Relaxed structures: Cu(111) on TaN-ended Ta2N(11−21) (ε-Fe2N structure)

The metal film is strained to fit the substrate, and the learned potential PET-MAD placed it. DFT then relaxed the substrate's upper half and the film's two nearest planes, with the rest of the film rigid.

The substrate's slab alone (24 N and 48 Ta atoms), relaxed in r2SCAN+rVV10:
72
Lattice="5.7922 7.0747 0 -8.6411 7.0747 0 0 0 27.5667" pbc="T T F"
N -0.984 2.823 5.509
N -4.52 5.732 5.5
N 2.696 5.732 5.5
N -2.408 9.898 5.509
N -8.105 6.657 6.272
N -0.888 6.657 6.272
Ta -5.987 6.898 6.319
Ta 1.23 6.898 6.319
N -6.213 9.068 6.25
N 1.003 9.068 6.25
Ta -2.623 2.221 6.433
Ta -0.627 4.531 6.443
Ta -4.047 9.295 6.433
Ta -2.051 11.605 6.443
Ta 0.334 1.699 6.528
Ta -1.09 8.774 6.528
Ta -4.964 4.109 6.603
Ta 2.252 4.109 6.603
Ta -3.001 6.407 6.634
Ta 4.216 6.407 6.634
N -4.47 7.588 7.636
N 2.747 7.588 7.636
Ta -2.651 4.19 8.512
Ta -4.075 11.264 8.512
Ta -7.961 6.535 8.568
Ta -0.744 6.535 8.568
Ta -6.012 8.873 8.577
Ta 1.205 8.873 8.577
N -4.78 3.913 8.749
N 2.437 3.913 8.749
Ta -1.609 1.317 8.951
Ta 0.323 3.675 8.95
Ta -4.964 6.033 8.95
Ta 2.253 6.033 8.95
Ta -3.033 8.392 8.951
Ta -1.102 10.75 8.95
N -1.153 4.922 9.908
N -6.454 7.276 9.928
N 0.763 7.276 9.928
N -2.577 11.997 9.908
Ta 0.675 1.395 10.906
Ta 2.633 3.751 10.879
Ta -2.673 6.091 10.891
Ta 4.543 6.091 10.891
Ta -0.75 8.47 10.906
Ta 1.209 10.826 10.879
N -2.852 8.239 11.14
N 4.365 8.239 11.14
Ta -1.585 3.309 11.243
Ta -3.009 10.384 11.243
Ta -6.898 5.657 11.28
Ta 0.319 5.657 11.28
Ta -4.96 8.012 11.299
Ta 2.257 8.012 11.299
N -6.503 9.257 12.267
N 0.714 9.257 12.267
Ta -1.211 1.037 13.228
Ta 0.632 3.441 13.152
Ta -4.637 5.772 13.17
Ta 2.58 5.772 13.17
Ta -2.635 8.112 13.228
Ta -0.792 10.515 13.152
Ta -3.519 3.02 13.405
Ta -1.685 5.314 13.442
Ta -7.032 7.608 13.445
Ta 0.184 7.608 13.445
Ta -4.943 10.094 13.405
Ta -3.109 12.389 13.442
N -1.446 3.152 13.603
N 0.453 5.519 13.585
N -2.87 10.227 13.603
N -0.971 12.593 13.585

The strained film alone (76 Cu atoms), relaxed in r2SCAN+rVV10:
76
Lattice="5.7922 7.0747 0 -8.6411 7.0747 0 0 0 27.5667" pbc="T T F"
Cu -2.083 2.009 15.877
Cu 0.501 2.381 15.877
Cu -3.597 3.871 15.877
Cu -1.014 4.243 15.877
Cu 1.57 4.615 15.877
Cu -5.112 5.732 15.877
Cu -2.528 6.105 15.877
Cu 0.056 6.477 15.877
Cu 2.64 6.849 15.877
Cu 5.223 7.222 15.877
Cu -6.626 7.594 15.877
Cu -4.042 7.966 15.877
Cu -1.458 8.339 15.877
Cu 1.125 8.711 15.877
Cu -5.557 9.828 15.877
Cu -2.973 10.201 15.877
Cu -0.389 10.573 15.877
Cu -4.487 12.062 15.877
Cu -1.903 12.435 15.877
Cu 0.626 0.884 17.93
Cu -0.888 2.746 17.93
Cu 1.696 3.119 17.93
Cu -4.986 4.236 17.93
Cu -2.403 4.608 17.93
Cu 0.181 4.98 17.93
Cu 2.765 5.353 17.93
Cu -6.501 6.097 17.93
Cu -3.917 6.47 17.93
Cu -1.333 6.842 17.93
Cu 1.251 7.214 17.93
Cu 3.835 7.587 17.93
Cu -5.431 8.331 17.93
Cu -2.847 8.704 17.93
Cu -0.264 9.076 17.93
Cu 2.32 9.448 17.93
Cu -4.362 10.566 17.93
Cu -1.778 10.938 17.93
Cu -3.292 12.8 17.93
Cu -0.76 1.26 19.992
Cu -2.275 3.122 19.992
Cu 0.309 3.494 19.992
Cu 2.893 3.866 19.992
Cu -3.789 4.984 19.992
Cu -1.205 5.356 19.992
Cu 1.379 5.728 19.992
Cu 3.963 6.101 19.992
Cu -7.887 6.473 19.992
Cu -5.303 6.845 19.992
Cu -2.719 7.218 19.992
Cu -0.136 7.59 19.992
Cu 2.448 7.962 19.992
Cu -6.817 8.707 19.992
Cu -4.234 9.079 19.992
Cu -1.65 9.452 19.992
Cu 0.934 9.824 19.992
Cu -3.164 11.314 19.992
Cu -0.58 11.686 19.992
Cu -2.126 1.757 22.048
Cu 0.458 2.129 22.048
Cu -3.641 3.618 22.048
Cu -1.057 3.991 22.048
Cu 1.527 4.363 22.048
Cu -5.155 5.48 22.048
Cu -2.571 5.852 22.048
Cu 0.013 6.225 22.048
Cu 2.597 6.597 22.048
Cu 5.18 6.969 22.048
Cu -6.669 7.342 22.048
Cu -4.085 7.714 22.048
Cu -1.502 8.086 22.048
Cu 1.082 8.459 22.048
Cu -5.6 9.576 22.048
Cu -3.016 9.948 22.048
Cu -0.432 10.321 22.048
Cu -4.53 11.81 22.048
Cu -1.946 12.182 22.048
